Relaxed structures: Nb(110) on BeO(10−10) (wurtzite structure)

The metal film is strained to fit the substrate, and the learned potential PET-MAD placed it. DFT then relaxed the substrate's upper half and the film's two nearest planes, with the rest of the film rigid.

The substrate's slab alone (48 Be and 48 O atoms), relaxed in r2SCAN+rVV10:
96
Lattice="8.06 0 0 0 8.7249 0 0 0 28.0667" pbc="T T F"
O 2.686 2.053 5.5
O 5.372 2.053 5.5
O 8.059 2.053 5.5
O 2.686 6.415 5.5
O 5.372 6.415 5.5
O 8.059 6.415 5.5
Be 0 3.52 5.75
Be 2.686 3.52 5.75
Be 5.373 3.52 5.75
Be 0 7.883 5.75
Be 2.686 7.883 5.75
Be 5.373 7.883 5.75
Be 1.343 1.495 6.079
Be 4.029 1.495 6.079
Be 6.716 1.495 6.079
Be 1.343 5.857 6.079
Be 4.029 5.857 6.079
Be 6.716 5.857 6.079
O 1.342 4.211 6.15
O 4.029 4.211 6.15
O 6.716 4.211 6.15
O 1.342 8.573 6.15
O 4.029 8.573 6.15
O 6.716 8.573 6.15
Be 1.343 0.046 7.84
Be 4.03 0.046 7.84
Be 6.716 0.046 7.84
O 1.343 1.653 7.819
O 4.03 1.653 7.819
O 6.717 1.653 7.819
Be 1.343 4.408 7.84
Be 4.03 4.408 7.84
Be 6.716 4.408 7.84
O 1.343 6.016 7.819
O 4.03 6.016 7.819
O 6.717 6.016 7.819
Be 0 2.186 8.544
Be 2.687 2.186 8.544
Be 5.373 2.186 8.544
O 0 3.834 8.544
O 2.687 3.834 8.544
O 5.373 3.834 8.544
Be 0 6.549 8.544
Be 2.687 6.549 8.544
Be 5.373 6.549 8.544
O 0 8.196 8.544
O 2.687 8.196 8.544
O 5.373 8.196 8.544
Be 2.684 0.004 10.136
Be 5.371 0.004 10.136
Be 8.057 0.004 10.136
O 2.684 1.651 10.136
O 5.371 1.651 10.136
O 8.057 1.651 10.136
Be 2.684 4.367 10.136
Be 5.371 4.367 10.136
Be 8.057 4.367 10.136
O 2.684 6.013 10.136
O 5.371 6.013 10.136
O 8.057 6.013 10.136
Be 1.341 2.225 10.828
Be 4.027 2.225 10.828
Be 6.714 2.225 10.828
O 1.341 3.831 10.845
O 4.027 3.831 10.845
O 6.714 3.831 10.845
Be 1.341 6.587 10.828
Be 4.027 6.587 10.828
Be 6.714 6.587 10.828
O 1.341 8.193 10.845
O 4.027 8.193 10.845
O 6.714 8.193 10.845
O 1.34 2.026 12.523
O 4.026 2.026 12.523
O 6.713 2.026 12.523
O 1.34 6.389 12.523
O 4.026 6.389 12.523
O 6.713 6.389 12.523
Be 1.339 3.671 12.6
Be 4.026 3.671 12.6
Be 6.713 3.671 12.6
Be 1.339 8.033 12.6
Be 4.026 8.033 12.6
Be 6.713 8.033 12.6
Be 2.683 1.335 12.916
Be 5.37 1.335 12.916
Be 8.056 1.335 12.916
Be 2.683 5.698 12.916
Be 5.37 5.698 12.916
Be 8.056 5.698 12.916
O 2.683 4.232 13.167
O 5.37 4.232 13.166
O 8.056 4.232 13.166
O 2.683 8.594 13.167
O 5.37 8.594 13.167
O 8.056 8.594 13.167

The strained film alone (36 Nb atoms), relaxed in r2SCAN+rVV10:
36
Lattice="8.06 0 0 0 8.7249 0 0 0 28.0667" pbc="T T F"
Nb 0.859 0.544 15.421
Nb 3.546 1.513 15.421
Nb 6.232 2.482 15.421
Nb 0.859 3.452 15.421
Nb 3.546 4.421 15.421
Nb 6.232 5.391 15.421
Nb 0.859 6.36 15.421
Nb 3.546 7.33 15.421
Nb 6.232 8.299 15.421
Nb 4.889 0.546 17.619
Nb 7.576 1.515 17.619
Nb 2.202 2.485 17.619
Nb 4.889 3.454 17.619
Nb 7.576 4.424 17.619
Nb 2.202 5.393 17.619
Nb 4.889 6.363 17.619
Nb 7.576 7.332 17.619
Nb 2.202 8.302 17.619
Nb 0.859 0.548 19.924
Nb 3.546 1.518 19.924
Nb 6.233 2.487 19.924
Nb 0.859 3.456 19.924
Nb 3.546 4.426 19.924
Nb 6.233 5.395 19.924
Nb 0.859 6.365 19.924
Nb 3.546 7.334 19.924
Nb 6.233 8.304 19.924
Nb 4.889 0.548 22.255
Nb 7.576 1.518 22.255
Nb 2.203 2.487 22.255
Nb 4.889 3.456 22.255
Nb 7.576 4.426 22.255
Nb 2.203 5.395 22.255
Nb 4.889 6.365 22.255
Nb 7.576 7.334 22.255
Nb 2.203 8.304 22.255
